Relaxed structures from a DFT study of F on N's site in YAl3N4 (Cm)

They can include metastable forms and reference structures, such as a clean host or a free molecule. Learned potentials proposed many of the starting structures, and made any amorphous part.

A periodic cell (Al27FN35Y9), relaxed in r2SCAN:
72
Lattice="0 -9.8123 0 9.1326 0 5.0285 -8.6343 -4.9061 5.0669" pbc="T T T"
Y 0.025 -9.821 0.042
Y 0.015 -6.513 0.011
Y 0.019 -3.313 0.012
N -0.018 -8.144 1.344
N -0.021 -1.683 1.345
N 0.09 -4.913 1.41
Al 1.656 -8.194 2.144
Al 1.797 -4.913 2.133
Al 1.655 -1.629 2.145
Al -1.432 -8.165 2.517
Al -1.405 -4.914 2.511
Al -1.433 -1.661 2.519
N 4.697 -4.915 3.42
N -1.282 -9.818 3.463
N 4.83 -8.175 3.472
N -1.335 -6.544 3.528
N -1.337 -3.283 3.528
N 4.833 -1.658 3.475
N -4.704 -6.599 3.829
N -4.709 -3.23 3.829
N 1.163 -11.473 3.998
N -4.659 -9.82 3.964
N 7.147 -9.821 3.968
N 1.164 -8.165 3.998
N 1.203 -4.913 3.993
Al -5.496 -4.916 4.203
Al -5.552 -11.448 4.446
Al -5.55 -8.193 4.444
Al 0.315 -9.82 4.5
Al 0.306 -6.544 4.528
Al 6.312 -4.915 4.467
Al 0.305 -3.284 4.528
Al 6.373 -8.1 4.59
Al 6.376 -1.732 4.592
Y 3.175 -8.211 4.931
Y 3.175 -1.615 4.928
Y 3.163 -4.915 5.012
Y -2.88 -13.165 5.133
Y -2.744 -9.826 5.084
Y -2.877 -6.476 5.133
F -4.636 -4.917 5.83
N 3.317 -9.821 6.331
N 3.348 -6.591 6.292
N 3.346 -3.236 6.291
N -2.579 -11.488 6.402
N -2.579 -8.158 6.4
N -2.201 -4.915 6.407
N 0.058 -9.819 6.522
N 5.995 -8.191 6.519
N 0.185 -6.602 6.547
N 5.989 -4.914 6.483
N 0.187 -3.229 6.545
N 5.996 -1.637 6.522
N -5.871 -11.493 6.553
N -5.869 -8.149 6.553
Al -0.866 -11.469 7.146
Al 5.009 -9.82 7.118
Al -0.868 -8.172 7.147
Al 5.036 -6.579 7.064
Al -0.574 -4.916 7.135
Al 5.035 -3.248 7.065
Al -4.049 -11.472 7.526
Al 1.843 -9.82 7.458
Al -4.05 -8.169 7.524
Al 1.912 -6.611 7.459
Al 1.912 -3.216 7.459
Al -3.203 -4.916 7.898
N 1.945 -4.913 8.389
N 1.982 -11.428 8.471
N 1.983 -8.213 8.47
N -1.405 -11.427 9.032
N -1.401 -8.217 9.033

A periodic cell (Al54FN71Y18), relaxed in r2SCAN:
144
Lattice="-6.4205 -3.2708 -10.0826 -5.9223 -11.4476 0.0128 -11.8446 6.5415 0.0256" pbc="T T T"
N -17.947 -8.182 -8.755
N -12.154 -6.559 -8.752
N -12.171 -3.259 -8.754
N -12.194 -13.107 -8.713
N -12.142 -9.84 -8.743
N -18.071 -4.921 -8.729
N -18.098 -1.62 -8.736
N -12.152 0.033 -8.743
N -18.14 1.648 -8.707
N -15.36 -9.831 -8.61
N -9.497 -8.191 -8.637
N -15.367 -6.526 -8.604
N -21.332 -4.948 -8.563
N -9.519 -4.91 -8.633
N -15.424 -3.255 -8.609
N -9.509 -1.635 -8.627
N -15.417 0.034 -8.573
Al -16.242 -8.181 -8.076
Al -10.449 -9.823 -7.988
Al -10.458 -6.555 -8.005
Al -16.367 -4.902 -7.984
Al -10.469 -3.27 -8.006
Al -16.399 -1.624 -7.987
Al -10.445 0.005 -7.996
Al -10.543 -13.025 -7.914
Al -16.475 1.588 -7.933
Al -13.618 -9.834 -7.626
Al -13.618 -6.536 -7.63
Al -19.545 -4.915 -7.605
Al -7.772 -4.898 -7.629
Al -13.649 -3.261 -7.641
Al -19.586 -1.634 -7.622
Al -7.757 -1.647 -7.628
Al -13.62 0.009 -7.618
F -15.578 3.285 -7.505
Al -18.81 -8.185 -7.177
N -13.536 -8.185 -6.652
N -7.658 -6.552 -6.653
N -13.517 -4.898 -6.671
N -13.502 -1.631 -6.657
N -13.532 -11.446 -6.635
N -19.335 -6.499 -6.569
N -19.449 -3.272 -6.648
N -7.642 -3.269 -6.627
N -13.418 1.583 -6.56
N -17.084 -8.187 -6.16
N -11.023 -9.811 -6.119
N -11.051 -6.551 -6.143
N -16.902 -4.859 -6.101
N -11.031 -3.283 -6.141
N -16.978 -1.614 -6.126
N -5.172 -1.593 -6.07
N -10.969 -0.04 -6.108
N -17.044 1.598 -6.07
Al -11.935 -11.424 -5.573
Al -11.924 -8.187 -5.612
Al -6.054 -6.553 -5.602
Al -11.918 -4.909 -5.637
Al -6.039 -3.266 -5.586
Al -17.841 -3.244 -5.613
Al -11.903 -1.654 -5.617
Al -17.796 -6.423 -5.491
Al -11.881 1.504 -5.479
Y -15.099 -8.224 -5.109
Y -20.945 -6.558 -5.061
Y -15.032 -1.585 -5.079
Y -15.062 1.66 -5.094
Y -9.081 -9.813 -5.031
Y -9.143 -6.543 -5.034
Y -14.974 -4.885 -5.028
Y -9.132 -3.279 -5.015
Y -9.055 -0.034 -5.004
N -14.909 -6.608 -3.778
N -8.962 -11.479 -3.706
N -8.998 -8.173 -3.686
N -9.004 -4.917 -3.668
N -14.893 -3.202 -3.745
N -8.977 -1.661 -3.651
N -14.909 0.044 -3.704
N -8.99 1.648 -3.702
N -14.908 3.261 -3.71
N -12.216 -8.197 -3.593
N -18.162 -6.566 -3.573
N -6.336 -6.542 -3.574
N -12.253 -4.912 -3.612
N -6.321 -3.275 -3.558
N -18.196 -3.24 -3.615
N -12.214 -1.62 -3.593
N -6.329 0.01 -3.564
N -12.208 1.614 -3.532
Al -7.292 -8.167 -2.956
Al -13.198 -6.583 -3.014
Al -13.19 -3.241 -2.995
Al -7.282 1.648 -2.953
Al -13.209 3.255 -2.952
Al -19.093 -4.906 -2.922
Al -7.293 -4.909 -2.941
Al -7.27 -1.642 -2.927
Al -13.214 -0.007 -2.943
Al -16.394 -6.57 -2.655
Al -16.42 -3.236 -2.683
Al -10.471 -8.188 -2.575
Al -10.49 -4.913 -2.566
Al -4.535 -3.276 -2.602
Al -10.47 -1.636 -2.563
Al -16.396 0.011 -2.592
Al -4.528 -0.011 -2.609
Al -10.448 1.631 -2.562
N -16.334 -4.898 -1.844
N -10.324 -9.832 -1.601
N -10.38 -6.554 -1.569
N -4.425 -4.908 -1.613
N -10.379 -3.273 -1.564
N -16.29 -1.638 -1.617
N -4.4 -1.639 -1.621
N -10.332 0.001 -1.581
N -10.359 3.282 -1.607
N -13.783 -6.562 -1.201
N -13.773 -3.258 -1.177
N -7.845 -8.178 -1.088
N -7.861 -4.91 -1.077
N -7.834 -1.635 -1.065
N -13.773 -0.022 -1.078
N -1.865 -0.003 -1.095
N -7.847 1.655 -1.082
N -13.77 3.258 -1.091
Al -14.746 -4.912 -0.751
Al -8.704 -9.833 -0.573
Al -8.743 -6.553 -0.573
Al -8.737 -3.265 -0.566
Al -14.668 -1.67 -0.607
Al -2.782 -1.624 -0.593
Al -8.717 0.006 -0.558
Al -14.657 1.622 -0.566
Al -8.742 3.303 -0.604
Y -5.919 -8.205 -0.003
Y -11.934 -6.519 0.003
Y -17.614 -4.91 -0.003
Y -5.922 -4.927 -0.003
Y -11.922 -3.289 0.02
Y -5.889 -1.638 -0.002
Y -11.841 -0.002 0.017
Y -5.902 1.654 -0.007
Y -11.856 3.289 0.006

A periodic cell (Al54FN71Y18, charge +2), relaxed in r2SCAN:
144
Lattice="-6.4205 -3.2708 -10.0826 -5.9223 -11.4476 0.0128 -11.8446 6.5415 0.0256" pbc="T T T"
Y -18.291 -6.549 -10.048
Y -18.255 -3.278 -10.043
N -12.216 -13.092 -8.748
N -12.162 -9.827 -8.737
N -17.968 -8.184 -8.747
N -12.171 -6.555 -8.74
N -18.086 -4.922 -8.702
N -12.186 -3.257 -8.74
N -18.099 -1.627 -8.711
N -12.174 0.027 -8.725
N -18.147 1.638 -8.729
N -15.38 -9.831 -8.61
N -9.504 -8.191 -8.621
N -15.386 -6.523 -8.604
N -21.359 -4.964 -8.571
N -9.527 -4.909 -8.626
N -15.435 -3.252 -8.6
N -9.522 -1.635 -8.624
N -15.44 0.059 -8.579
F -21.763 -8.182 -8.259
Al -16.249 -8.18 -8.066
Al -10.472 -9.805 -7.989
Al -10.475 -6.553 -8
Al -16.375 -4.9 -7.971
Al -10.484 -3.269 -8
Al -16.402 -1.637 -7.968
Al -10.461 0.004 -7.989
Al -10.624 -12.942 -7.889
Al -16.554 1.492 -7.873
Al -13.635 -9.832 -7.617
Al -13.636 -6.534 -7.622
Al -19.567 -4.92 -7.594
Al -7.785 -4.904 -7.63
Al -13.662 -3.257 -7.631
Al -19.592 -1.636 -7.606
Al -7.774 -1.645 -7.635
Al -13.642 0.018 -7.604
Al -18.796 -8.182 -7.157
N -13.533 -4.895 -6.659
N -13.53 -11.46 -6.638
N -13.57 -8.184 -6.636
N -19.383 -6.517 -6.565
N -7.638 -6.544 -6.644
N -19.464 -3.279 -6.633
N -7.633 -3.272 -6.642
N -13.535 -1.622 -6.637
N -13.461 1.609 -6.562
N -11.047 -9.817 -6.123
N -17.098 -8.177 -6.141
N -11.064 -6.554 -6.137
N -16.919 -4.866 -6.082
N -11.044 -3.275 -6.133
N -16.969 -1.618 -6.1
N -5.147 -1.624 -6.086
N -10.993 -0.027 -6.103
N -17.009 1.617 -6.061
Al -11.943 -11.432 -5.568
Al -11.942 -8.188 -5.617
Al -6.048 -6.557 -5.575
Al -11.923 -4.907 -5.643
Al -6.043 -3.271 -5.582
Al -17.857 -3.248 -5.603
Al -11.914 -1.644 -5.619
Al -17.826 -6.418 -5.48
Al -11.901 1.511 -5.471
Y -15.112 -8.182 -5.069
Y -9.116 -9.813 -5.037
Y -20.951 -6.551 -5.015
Y -9.148 -6.535 -5.039
Y -14.983 -4.894 -5.024
Y -9.131 -3.274 -5.025
Y -15.035 -1.625 -5.027
Y -9.067 -0.016 -5.011
Y -15.046 1.63 -5.031
N -8.995 -11.459 -3.692
N -9.005 -8.173 -3.696
N -14.918 -6.562 -3.695
N -9.002 -4.909 -3.679
N -14.895 -3.262 -3.656
N -8.982 -1.646 -3.665
N -14.909 0.004 -3.671
N -9.002 1.665 -3.699
N -14.917 3.258 -3.686
N -12.225 -8.199 -3.588
N -6.333 -6.543 -3.567
N -12.249 -4.908 -3.594
N -18.197 -3.254 -3.581
N -6.325 -3.274 -3.569
N -12.217 -1.613 -3.584
N -6.34 0.008 -3.573
N -18.183 -6.544 -3.543
N -12.23 1.62 -3.523
Al -7.311 -8.162 -2.956
Al -13.157 -6.601 -3.029
Al -13.139 -3.214 -3.007
Al -7.292 1.645 -2.952
Al -7.303 -11.434 -2.94
Al -7.297 -4.906 -2.942
Al -7.279 -1.64 -2.932
Al -13.211 -0.009 -2.916
Al -13.227 3.253 -2.927
Al -10.469 -8.187 -2.575
Al -16.447 -6.587 -2.621
Al -10.475 -4.908 -2.567
Al -4.554 -3.276 -2.59
Al -16.465 -3.218 -2.644
Al -10.458 -1.628 -2.564
Al -16.406 0.008 -2.573
Al -4.56 -0.004 -2.598
Al -10.46 1.627 -2.559
N -16.344 -4.9 -1.712
N -10.354 -9.823 -1.596
N -10.383 -6.55 -1.58
N -4.432 -4.913 -1.605
N -10.375 -3.266 -1.576
N -16.294 -1.641 -1.592
N -4.43 -1.637 -1.615
N -10.343 0.004 -1.577
N -10.373 3.28 -1.593
Al -14.59 -4.892 -1.268
N -13.778 -6.538 -1.162
N -7.873 -8.178 -1.097
N -7.87 -4.907 -1.08
N -13.756 -3.264 -1.139
N -7.846 -1.626 -1.071
N -13.772 -0.025 -1.052
N -1.914 0 -1.088
N -7.859 1.666 -1.079
N -13.789 3.26 -1.075
Al -8.744 -9.816 -0.566
Al -8.751 -6.547 -0.578
Al -2.825 -4.921 -0.575
Al -8.736 -3.26 -0.573
Al -14.679 -1.649 -0.581
Al -2.822 -1.637 -0.582
Al -8.727 0.01 -0.557
Al -8.758 3.29 -0.593
Y -5.956 -8.171 -0.013
Y -11.892 -6.528 0.018
Y -17.745 -4.911 0
Y -5.935 -4.914 0.002
Y -5.914 -1.637 0.011
Y -5.919 1.649 0.007
Y -11.878 3.26 0.012

A periodic cell (Al27FN35Y9, charge +2), relaxed in r2SCAN:
72
Lattice="0 -9.8123 0 9.1326 0 5.0285 -8.6343 -4.9061 5.0669" pbc="T T T"
N 0.093 -8.18 1.304
N 0.091 -1.631 1.303
N 0.153 -4.907 1.366
Al 1.686 -7.958 2.136
Al 1.849 -4.901 2.106
Al 1.694 -1.834 2.126
Al -1.358 -8.177 2.474
Al -1.344 -4.908 2.464
Al -1.358 -1.641 2.473
N -1.22 -9.815 3.432
N 4.703 -4.909 3.422
N 4.779 -8.156 3.475
N -1.232 -6.547 3.452
N -1.233 -3.27 3.453
N 4.782 -1.665 3.475
N 7.068 -9.81 3.899
N 1.262 -8.166 3.943
N -4.681 -6.528 3.947
N -4.685 -3.283 3.949
N 1.265 -1.635 3.937
N -4.642 -9.812 3.97
N 1.273 -4.902 3.964
Al -5.572 -4.907 4.163
Al -5.541 -11.439 4.455
Al 0.374 -9.81 4.465
Al -5.54 -8.184 4.454
Al 0.372 -6.526 4.486
Al 6.312 -4.904 4.46
Al 0.373 -3.276 4.484
Al 6.34 -8.061 4.573
Al 6.342 -1.749 4.574
Y 9.038 -9.811 4.981
Y 3.212 -8.18 5.013
Y -2.75 -6.535 5.049
Y 3.211 -4.906 5.042
Y 3.214 -1.634 5.01
Y -2.705 -9.815 5.055
Y -2.752 -3.283 5.05
F -6.141 -4.923 6.275
N -2.573 -11.463 6.394
N 3.357 -9.814 6.361
N -2.571 -8.167 6.394
N 3.359 -6.554 6.379
N -2.431 -4.909 6.361
N 3.359 -3.259 6.379
N -5.828 -11.457 6.535
N 0.096 -9.812 6.486
N -5.828 -8.162 6.533
N 6.027 -8.17 6.528
N 0.128 -6.57 6.492
N 6.019 -4.906 6.497
N 0.128 -3.24 6.492
N 6.026 -1.642 6.53
Al -0.867 -11.439 7.126
Al 5.047 -9.813 7.131
Al -0.865 -8.185 7.126
Al 5.063 -6.543 7.108
Al -0.72 -4.906 7.057
Al 5.062 -3.269 7.109
Al -4.029 -11.455 7.522
Al 1.866 -9.817 7.464
Al -4.028 -8.176 7.521
Al 1.856 -6.589 7.454
Al 1.855 -3.231 7.453
Al -3.273 -4.909 7.94
N 1.883 -4.91 8.408
N 1.992 -11.439 8.461
N 1.993 -8.195 8.46
N -1.411 -11.417 9.009
N -1.409 -8.205 9.009
Y 0.508 -11.416 10.07
Y 0.511 -8.209 10.07

A periodic cell (Al54FN71Y18), relaxed in r2SCAN:
144
Lattice="-6.4205 -3.2708 -10.0826 -5.9223 -11.4476 0.0128 -11.8446 6.5415 0.0256" pbc="T T T"
Y -18.345 -6.554 -10.053
N -12.192 -13.107 -8.701
N -12.153 -9.838 -8.735
N -17.965 -8.176 -8.744
N -12.164 -6.558 -8.746
N -18.076 -4.916 -8.716
N -12.178 -3.255 -8.749
N -18.105 -1.621 -8.73
N -12.159 0.034 -8.735
N -18.162 1.639 -8.711
N -15.372 -9.826 -8.605
N -9.505 -8.189 -8.629
N -15.378 -6.526 -8.597
N -9.531 -4.907 -8.629
N -15.43 -3.256 -8.602
N -9.513 -1.634 -8.621
N -15.419 0.026 -8.576
N -21.342 -4.945 -8.547
Al -16.258 -8.179 -8.065
Al -10.46 -9.818 -7.981
Al -10.468 -6.552 -8
Al -16.371 -4.899 -7.973
Al -10.476 -3.267 -7.999
Al -16.405 -1.623 -7.983
Al -10.453 0.006 -7.99
Al -16.472 1.603 -7.976
Al -10.557 -13.004 -7.878
Al -13.63 -9.829 -7.619
Al -13.628 -6.534 -7.623
Al -19.549 -4.908 -7.591
Al -7.785 -4.898 -7.626
Al -13.656 -3.259 -7.636
Al -19.592 -1.632 -7.615
Al -7.761 -1.644 -7.619
Al -13.628 0.009 -7.612
F -15.529 3.392 -7.471
Al -18.831 -8.173 -7.166
N -13.523 -4.896 -6.665
N -13.545 -11.44 -6.627
N -13.545 -8.181 -6.645
N -7.664 -6.548 -6.648
N -19.455 -3.265 -6.636
N -7.653 -3.268 -6.625
N -13.511 -1.63 -6.647
N -13.429 1.588 -6.557
N -19.328 -6.481 -6.549
N -17.094 -8.184 -6.152
N -11.033 -9.806 -6.112
N -11.057 -6.549 -6.137
N -16.9 -4.851 -6.088
N -11.039 -3.28 -6.134
N -16.982 -1.608 -6.121
N -10.981 -0.04 -6.102
N -17.04 1.617 -6.097
N -5.198 -1.579 -6.046
Al -11.951 -11.414 -5.557
Al -11.932 -8.183 -5.605
Al -6.053 -6.541 -5.612
Al -11.923 -4.908 -5.631
Al -6.048 -3.261 -5.587
Al -17.845 -3.238 -5.604
Al -11.913 -1.654 -5.607
Al -17.798 -6.416 -5.476
Al -11.892 1.507 -5.476
Y -15.108 -8.225 -5.101
Y -20.958 -6.562 -5.066
Y -15.039 -1.59 -5.067
Y -15.073 1.653 -5.094
Y -9.091 -9.821 -5.024
Y -9.147 -6.546 -5.028
Y -14.973 -4.886 -5.016
Y -9.139 -3.282 -5.008
Y -9.071 -0.035 -4.998
N -14.918 -6.609 -3.768
N -8.977 -11.486 -3.703
N -9.003 -8.178 -3.681
N -9.012 -4.921 -3.663
N -14.902 -3.206 -3.728
N -14.917 0.041 -3.697
N -8.998 1.646 -3.696
N -14.915 3.259 -3.711
N -12.224 -8.196 -3.587
N -18.167 -6.563 -3.558
N -6.339 -6.539 -3.575
N -12.261 -4.913 -3.604
N -6.329 -3.279 -3.555
N -18.202 -3.244 -3.605
N -8.987 -1.664 -3.645
N -12.226 -1.627 -3.578
N -6.343 0.012 -3.554
N -12.216 1.611 -3.526
Al -7.296 -8.167 -2.953
Al -13.205 -6.585 -3.008
Al -13.203 -3.25 -2.975
Al -13.217 3.254 -2.951
Al -19.112 -4.909 -2.915
Al -7.3 -4.911 -2.937
Al -7.279 -1.645 -2.921
Al -13.222 -0.009 -2.934
Al -7.292 1.648 -2.944
Al -16.427 -3.242 -2.667
Al -10.477 -8.189 -2.571
Al -16.402 -6.575 -2.644
Al -10.497 -4.915 -2.561
Al -4.541 -3.278 -2.601
Al -10.479 -1.639 -2.556
Al -16.403 0.009 -2.585
Al -4.54 -0.014 -2.603
Al -10.456 1.628 -2.555
N -16.34 -4.904 -1.826
N -10.333 -9.833 -1.596
N -10.387 -6.555 -1.563
N -4.433 -4.91 -1.608
N -10.386 -3.276 -1.558
N -16.299 -1.64 -1.605
N -4.412 -1.643 -1.616
N -10.339 -0.003 -1.573
N -10.364 3.277 -1.599
N -13.784 -6.574 -1.194
N -7.851 -8.179 -1.084
N -7.868 -4.911 -1.072
N -13.791 -3.275 -1.148
N -7.84 -1.638 -1.059
N -13.781 -0.027 -1.068
N -1.874 -0.004 -1.088
N -7.853 1.649 -1.075
N -13.782 3.256 -1.09
Al -14.757 -4.944 -0.735
Al -8.714 -9.833 -0.568
Al -8.75 -6.555 -0.569
Al -8.743 -3.267 -0.56
Al -14.678 -1.673 -0.592
Al -2.792 -1.627 -0.589
Al -8.724 0.004 -0.551
Al -14.665 1.62 -0.561
Al -8.749 3.296 -0.593
Y -5.928 -8.206 0.007
Y -11.936 -6.515 0.012
Y -17.626 -4.912 0.009
Y -5.928 -4.926 0.002
Y -5.896 -1.637 0.006
Y -11.848 -0.004 0.025
Y -5.909 1.658 -0.001
Y -11.867 3.284 0.004

A periodic cell (Al27FN35Y9), relaxed in r2SCAN:
72
Lattice="0 -9.8123 0 9.1326 0 5.0285 -8.6343 -4.9061 5.0669" pbc="T T T"
N 0.087 -8.193 1.344
N 0.057 -1.653 1.325
N 0.142 -4.915 1.378
Al 1.768 -8.139 2.117
Al 1.842 -4.911 2.124
Al 1.752 -1.685 2.071
Al -1.364 -8.177 2.49
Al -1.373 -4.909 2.458
Al -1.376 -1.644 2.486
F 3.037 -9.738 2.688
Al 5.207 -9.796 2.873
N 4.735 -4.899 3.43
N -1.249 -9.817 3.457
N 4.879 -8.078 3.538
N -1.272 -6.531 3.462
N -1.276 -3.286 3.464
N 4.862 -1.706 3.523
N -4.662 -9.815 3.949
N -4.672 -6.543 3.894
N -4.685 -3.283 3.898
N 1.205 -1.653 3.925
N 1.198 -8.149 3.957
N 1.266 -4.904 3.979
Al -5.663 -4.922 4.304
Al -5.536 -11.467 4.433
Al -5.536 -8.163 4.435
Al 0.352 -9.812 4.473
Al 0.345 -6.531 4.48
Al 6.352 -4.904 4.461
Al 0.348 -3.275 4.471
Al 6.413 -8.083 4.584
Al 6.403 -1.72 4.577
Y 3.194 -8.204 4.928
Y 3.186 -1.607 4.923
Y -8.549 -4.918 5.042
Y 3.217 -4.908 5.033
Y -2.795 -13.099 5.066
Y -8.571 -11.441 5.072
Y -2.742 -9.809 5.056
Y -8.585 -8.213 5.057
Y -2.789 -6.514 5.066
N 3.358 -9.814 6.32
N 3.358 -6.595 6.312
N 3.355 -3.217 6.306
N -2.562 -11.451 6.392
N -2.566 -8.165 6.388
N -2.479 -4.898 6.406
N 0.098 -9.81 6.496
N -5.823 -8.163 6.546
N 6.045 -8.175 6.532
N 0.091 -6.569 6.481
N 6.005 -4.907 6.47
N 0.099 -3.235 6.476
N 6.035 -1.642 6.533
N -5.821 -11.478 6.556
Al -0.854 -11.438 7.131
Al 5.046 -9.815 7.107
Al -0.859 -8.179 7.128
Al 5.047 -6.559 7.088
Al -0.752 -4.901 7.107
Al 5.041 -3.26 7.089
Al 1.88 -9.812 7.446
Al 1.853 -6.582 7.393
Al 1.856 -3.229 7.393
Al -4.003 -11.441 7.54
Al -4.008 -8.172 7.535
N 1.885 -4.905 8.247
N 1.994 -11.442 8.438
N 1.995 -8.182 8.437
N -1.491 -14.713 8.996
N -1.345 -11.405 9.026
N -1.361 -8.208 9.018

A periodic cell (Al54FN71Y18), relaxed in r2SCAN:
144
Lattice="-6.4205 -3.2708 -10.0826 -5.9223 -11.4476 0.0128 -11.8446 6.5415 0.0256" pbc="T T T"
Y -18.392 -9.736 -10.019
Y -24.107 -8.185 -10.036
Y -18.389 -6.605 -10.005
F -20.18 -8.17 -9.368
N -12.144 -6.554 -8.757
N -12.192 -3.241 -8.758
N -12.283 -13.062 -8.735
N -12.139 -9.829 -8.739
N -17.748 -8.177 -8.72
N -18.078 -4.943 -8.718
N -18.116 -1.652 -8.723
N -12.167 0.057 -8.736
N -18.221 1.597 -8.722
N -15.307 -9.856 -8.596
N -9.498 -8.198 -8.63
N -15.31 -6.494 -8.588
N -21.349 -4.978 -8.587
N -9.548 -4.904 -8.625
N -15.439 -3.249 -8.601
N -9.545 -1.63 -8.621
N -15.451 0.06 -8.59
Al -10.448 -9.846 -7.999
Al -16.104 -8.175 -8.043
Al -10.461 -6.56 -8.004
Al -16.37 -4.908 -7.982
Al -10.496 -3.261 -8.001
Al -16.416 -1.614 -7.986
Al -10.457 0.024 -7.991
Al -10.617 -13.14 -7.923
Al -16.556 1.679 -7.91
Al -13.599 -9.852 -7.613
Al -13.593 -6.514 -7.624
Al -19.567 -4.936 -7.605
Al -7.821 -4.914 -7.623
Al -13.664 -3.243 -7.644
Al -19.599 -1.648 -7.609
Al -7.806 -1.637 -7.622
Al -13.654 0.034 -7.626
Al -18.735 -8.179 -7.213
N -13.556 -8.18 -6.659
N -13.502 -4.878 -6.672
N -13.529 -1.608 -6.658
N -13.539 -11.455 -6.608
N -7.681 -6.562 -6.634
N -19.331 -6.526 -6.576
N -19.468 -3.294 -6.632
N -7.67 -3.274 -6.629
N -13.42 1.619 -6.583
N -11.041 -9.826 -6.124
N -17.059 -8.18 -6.101
N -11.063 -6.553 -6.142
N -16.917 -4.864 -6.096
N -11.045 -3.265 -6.137
N -17 -1.614 -6.116
N -5.185 -1.629 -6.066
N -10.984 -0.025 -6.106
N -17.065 1.611 -6.047
Al -11.944 -11.444 -5.568
Al -11.933 -8.194 -5.622
Al -6.074 -6.554 -5.59
Al -11.919 -4.898 -5.632
Al -17.853 -3.256 -5.602
Al -6.065 -3.273 -5.58
Al -11.922 -1.633 -5.623
Al -17.795 -6.432 -5.468
Al -11.885 1.526 -5.476
Y -15.082 -8.211 -5.068
Y -20.953 -6.557 -5.08
Y -14.977 -4.885 -5.058
Y -15.055 -1.587 -5.071
Y -15.063 1.668 -5.107
Y -9.113 -9.816 -5.028
Y -9.164 -6.54 -5.013
Y -9.15 -3.284 -5.003
Y -9.076 -0.028 -4.993
N -14.931 -6.564 -3.762
N -8.987 -11.484 -3.709
N -9.009 -8.179 -3.678
N -14.921 -3.224 -3.748
N -14.923 0.053 -3.712
N -8.997 1.644 -3.683
N -14.916 3.27 -3.715
N -12.232 -8.203 -3.609
N -6.354 -6.545 -3.564
N -12.257 -4.904 -3.613
N -9.028 -4.914 -3.649
N -18.188 -3.265 -3.574
N -6.343 -3.279 -3.551
N -9.001 -1.663 -3.641
N -12.229 -1.603 -3.607
N -6.342 -0.001 -3.561
N -18.155 -6.533 -3.526
N -12.224 1.626 -3.529
Al -13.193 -6.592 -3.037
Al -13.189 -3.211 -3.031
Al -7.303 -8.173 -2.946
Al -19.135 -4.905 -2.912
Al -7.315 -4.91 -2.927
Al -7.29 -1.649 -2.92
Al -13.227 0.01 -2.945
Al -7.287 1.637 -2.946
Al -13.221 3.268 -2.942
Al -10.484 -8.184 -2.562
Al -16.382 -6.555 -2.6
Al -4.547 -3.272 -2.604
Al -16.408 -3.241 -2.633
Al -16.41 0.02 -2.595
Al -4.55 -0.016 -2.606
Al -10.464 1.631 -2.556
Al -10.508 -4.907 -2.537
Al -10.49 -1.64 -2.545
N -16.258 -4.891 -1.668
N -10.34 -9.836 -1.605
N -4.443 -4.904 -1.61
N -16.295 -1.626 -1.62
N -4.418 -1.639 -1.615
N -10.348 0.005 -1.574
N -10.364 3.281 -1.602
N -10.421 -6.558 -1.542
N -10.419 -3.266 -1.529
N -13.782 -6.603 -1.248
N -13.77 -3.196 -1.243
N -7.872 -8.177 -1.089
N -7.891 -4.909 -1.066
N -7.853 -1.634 -1.063
N -13.78 0 -1.083
N -1.889 0 -1.084
N -7.848 1.644 -1.077
N -13.789 3.263 -1.087
Al -14.55 -4.894 -0.921
Al -8.727 -9.824 -0.564
Al -8.769 -6.556 -0.557
Al -2.827 -4.914 -0.589
Al -14.674 -1.641 -0.618
Al -2.804 -1.63 -0.581
Al -8.73 0.008 -0.552
Al -8.746 3.284 -0.609
Al -8.76 -3.258 -0.548
Y -5.937 -8.174 -0.017
Y -5.943 -4.921 0.003
Y -5.909 -1.629 0.004
Y -11.854 -0.03 0.024
Y -5.905 1.681 -0.001
Y -11.869 3.247 0.006

A periodic cell (Al27FN35Y9, charge +2), relaxed in HSE06:
72
Lattice="0 -9.8123 0 9.1326 0 5.0285 -8.6343 -4.9061 5.0669" pbc="T T T"
N 0.103 -8.194 1.303
N 0.103 -1.618 1.303
N 0.162 -4.906 1.366
F 2.42 -9.814 1.736
Al 1.855 -4.904 2.11
Al 1.703 -8.038 2.162
Al 1.705 -1.768 2.161
Al -1.337 -8.184 2.479
Al -1.33 -4.908 2.467
Al -1.336 -1.634 2.479
N 4.713 -4.909 3.422
N -1.219 -9.814 3.453
N 4.795 -8.156 3.491
N -1.235 -6.547 3.456
N -1.236 -3.27 3.457
N 4.797 -1.663 3.491
Al -5.489 -4.905 3.827
N -4.645 -6.535 3.904
N -4.647 -3.273 3.903
N -4.636 -9.81 3.971
N 1.26 -8.161 3.975
N 1.282 -4.903 3.972
N 1.26 -1.646 3.974
Al -5.536 -11.447 4.446
Al -5.536 -8.174 4.445
Al 6.332 -4.905 4.448
Al 0.376 -9.811 4.491
Al 0.375 -6.53 4.483
Al 0.374 -3.278 4.484
Al 6.361 -8.063 4.569
Al 6.362 -1.748 4.569
Y 3.221 -8.18 5.013
Y 3.222 -4.907 5.035
Y 3.222 -1.633 5.012
Y -8.6 -11.42 5.06
Y -2.708 -9.816 5.068
Y -8.598 -8.205 5.06
Y -2.746 -6.53 5.054
Y -2.749 -3.287 5.055
N -2.569 -11.467 6.392
N 3.364 -9.814 6.356
N -2.569 -8.162 6.392
N 3.375 -6.547 6.378
N -2.432 -4.909 6.364
N 3.375 -3.265 6.377
N -5.831 -11.489 6.542
N 0.096 -9.812 6.502
N 6.051 -8.181 6.515
N -5.831 -8.133 6.542
N 0.125 -6.568 6.49
N 6.033 -4.905 6.484
N 0.125 -3.243 6.491
N 6.052 -1.63 6.516
Al -0.719 -4.906 7.048
Al -0.864 -11.439 7.132
Al 5.057 -9.812 7.127
Al -0.864 -8.186 7.132
Al 5.108 -6.571 7.068
Al 5.108 -3.239 7.068
Al 1.843 -6.604 7.428
Al 1.843 -3.213 7.428
Al -4.023 -11.461 7.524
Al 1.875 -9.815 7.466
Al -4.023 -8.169 7.523
Al -3.26 -4.909 7.949
N 1.89 -4.909 8.374
N 1.994 -11.442 8.459
N 1.994 -8.188 8.458
N -1.385 -11.42 9.019
N -1.384 -8.202 9.019
N -1.542 -4.904 8.964
Y 0.429 -4.905 10.037
